Relaxed structures: LaPtSbO6

In LaPtSbO6, every Sb atom was replaced by As or Bi. Each began in the structure of LaPtSbO6, and the atoms and the lattice relaxed within its symmetry.

LaPtSbO6 (P312), relaxed in LDA (our DFT code):
{"group": "P312", "cell": {"a": 5.237, "c": 5.108}, "sites": [["La", "1c", "1/3", "2/3", 0], ["O", "6l", 0.3341, 0.0302, 0.2877], ["Pt", "1f", "2/3", "1/3", 0.5], ["Sb", "1b", 0, 0, 0.5]]}

LaPtSbO6 (P312), relaxed in HISS (our DFT code):
{"group": "P312", "cell": {"a": 5.227, "c": 5.199}, "sites": [["La", "1c", "1/3", "2/3", 0], ["O", "6l", 0.3307, 0.0304, 0.2937], ["Pt", "1f", "2/3", "1/3", 0.5], ["Sb", "1b", 0, 0, 0.5]]}

LaPtSbO6 (P312), relaxed in vdW-DF-cx (SIESTA):
{"group": "P312", "cell": {"a": 5.34, "c": 5.162}, "sites": [["La", "1c", "1/3", "2/3", 0], ["O", "6l", 0.3385, 0.0348, 0.2834], ["Pt", "1f", "2/3", "1/3", 0.5], ["Sb", "1b", 0, 0, 0.5]]}

LaPtAsO6 (P312), relaxed in PBEsol (VASP):
{"group": "P312", "cell": {"a": 5.103, "c": 5.146}, "sites": [["As", "1b", 0, 0, 0.5], ["La", "1c", "1/3", "2/3", 0], ["O", "6l", 0.3128, 0.0234, 0.2956], ["Pt", "1f", "2/3", "1/3", 0.5]]}

LaPtAsO6 (P312), relaxed in LDA (our DFT code):
{"group": "P312", "cell": {"a": 5.056, "c": 5.101}, "sites": [["As", "1b", 0, 0, 0.5], ["La", "1c", "1/3", "2/3", 0], ["O", "6l", 0.3122, 0.0233, 0.2965], ["Pt", "1f", "2/3", "1/3", 0.5]]}

LaPtAsO6 (P312), relaxed in OFR2 (VASP):
{"group": "P312", "cell": {"a": 5.109, "c": 5.142}, "sites": [["As", "1b", 0, 0, 0.5], ["La", "1c", "1/3", "2/3", 0], ["O", "6l", 0.3115, 0.0229, 0.2947], ["Pt", "1f", "2/3", "1/3", 0.5]]}

LaPtAsO6 (P312), relaxed in HISS (our DFT code):
{"group": "P312", "cell": {"a": 5.046, "c": 5.177}, "sites": [["As", "1b", 0, 0, 0.5], ["La", "1c", "1/3", "2/3", 0], ["O", "6l", 0.3097, 0.0234, 0.3021], ["Pt", "1f", "2/3", "1/3", 0.5]]}

LaPtAsO6 (P312), relaxed in HSE06 (VASP):
{"group": "P312", "cell": {"a": 5.082, "c": 5.175}, "sites": [["As", "1b", 0, 0, 0.5], ["La", "1c", "1/3", "2/3", 0], ["O", "6l", 0.31, 0.023, 0.2993], ["Pt", "1f", "2/3", "1/3", 0.5]]}

LaPtAsO6 (P312), relaxed in vdW-DF-cx (SIESTA):
{"group": "P312", "cell": {"a": 5.155, "c": 5.165}, "sites": [["As", "1b", 0, 0, 0.5], ["La", "1c", "1/3", "2/3", 0], ["O", "6l", 0.3178, 0.0284, 0.2918], ["Pt", "1f", "2/3", "1/3", 0.5]]}

LaPtBiO6 (P312), relaxed in LDA (our DFT code):
{"group": "P312", "cell": {"a": 5.402, "c": 5.023}, "sites": [["Bi", "1b", 0, 0, 0.5], ["La", "1c", "1/3", "2/3", 0], ["O", "6l", 0.3563, 0.0362, 0.2822], ["Pt", "1f", "2/3", "1/3", 0.5]]}

LaPtBiO6 (P312), relaxed in OFR2 (VASP):
{"group": "P312", "cell": {"a": 5.439, "c": 5.099}, "sites": [["Bi", "1b", 0, 0, 0.5], ["La", "1c", "1/3", "2/3", 0], ["O", "6l", 0.3539, 0.0353, 0.2806], ["Pt", "1f", "2/3", "1/3", 0.5]]}

LaPtBiO6 (P312), relaxed in HISS (our DFT code):
{"group": "P312", "cell": {"a": 5.35, "c": 5.18}, "sites": [["Bi", "1b", 0, 0, 0.5], ["La", "1c", "1/3", "2/3", 0], ["O", "6l", 0.3467, 0.035, 0.2888], ["Pt", "1f", "2/3", "1/3", 0.5]]}

LaPtBiO6 (P312), relaxed in vdW-DF-cx (SIESTA):
{"group": "P312", "cell": {"a": 5.527, "c": 5.049}, "sites": [["Bi", "1b", 0, 0, 0.5], ["La", "1c", "1/3", "2/3", 0], ["O", "6l", 0.3626, 0.0407, 0.2776], ["Pt", "1f", "2/3", "1/3", 0.5]]}

LaPtAsO6 (P312), held on the lattice of LaPtSbO6, relaxed in r2SCAN (our DFT code):
{"group": "P312", "cell": {"a": 5.274, "c": 5.214}, "sites": [["As", "1b", 0, 0, 0.5], ["La", "1c", "1/3", "2/3", 0], ["O", "6l", 0.3101, 0.025, 0.3015], ["Pt", "1f", "2/3", "1/3", 0.5]]}

LaPtAsO6 (P312), held on the lattice of LaPtSbO6, relaxed in PBEsol (VASP):
{"group": "P312", "cell": {"a": 5.276, "c": 5.162}, "sites": [["As", "1b", 0, 0, 0.5], ["La", "1c", "1/3", "2/3", 0], ["O", "6l", 0.3138, 0.0254, 0.2988], ["Pt", "1f", "2/3", "1/3", 0.5]]}

LaPtAsO6 (P312), held on the lattice of LaPtSbO6, relaxed in LDA (our DFT code):
{"group": "P312", "cell": {"a": 5.237, "c": 5.108}, "sites": [["As", "1b", 0, 0, 0.5], ["La", "1c", "1/3", "2/3", 0], ["O", "6l", 0.3135, 0.0254, 0.2996], ["Pt", "1f", "2/3", "1/3", 0.5]]}

LaPtAsO6 (P312), held on the lattice of LaPtSbO6, relaxed in OFR2 (VASP):
{"group": "P312", "cell": {"a": 5.281, "c": 5.159}, "sites": [["As", "1b", 0, 0, 0.5], ["La", "1c", "1/3", "2/3", 0], ["O", "6l", 0.3125, 0.0247, 0.2978], ["Pt", "1f", "2/3", "1/3", 0.5]]}

LaPtAsO6 (P312), held on the lattice of LaPtSbO6, relaxed in HISS (our DFT code):
{"group": "P312", "cell": {"a": 5.227, "c": 5.199}, "sites": [["As", "1b", 0, 0, 0.5], ["La", "1c", "1/3", "2/3", 0], ["O", "6l", 0.31, 0.0261, 0.3054], ["Pt", "1f", "2/3", "1/3", 0.5]]}

LaPtAsO6 (P312), held on the lattice of LaPtSbO6, relaxed in HSE06 (VASP):
{"group": "P312", "cell": {"a": 5.26, "c": 5.201}, "sites": [["As", "1b", 0, 0, 0.5], ["La", "1c", "1/3", "2/3", 0], ["O", "6l", 0.3104, 0.0253, 0.3027], ["Pt", "1f", "2/3", "1/3", 0.5]]}

LaPtAsO6 (P312), held on the lattice of LaPtSbO6, relaxed in vdW-DF-cx (SIESTA):
{"group": "P312", "cell": {"a": 5.34, "c": 5.162}, "sites": [["As", "1b", 0, 0, 0.5], ["La", "1c", "1/3", "2/3", 0], ["O", "6l", 0.3198, 0.0302, 0.2944], ["Pt", "1f", "2/3", "1/3", 0.5]]}
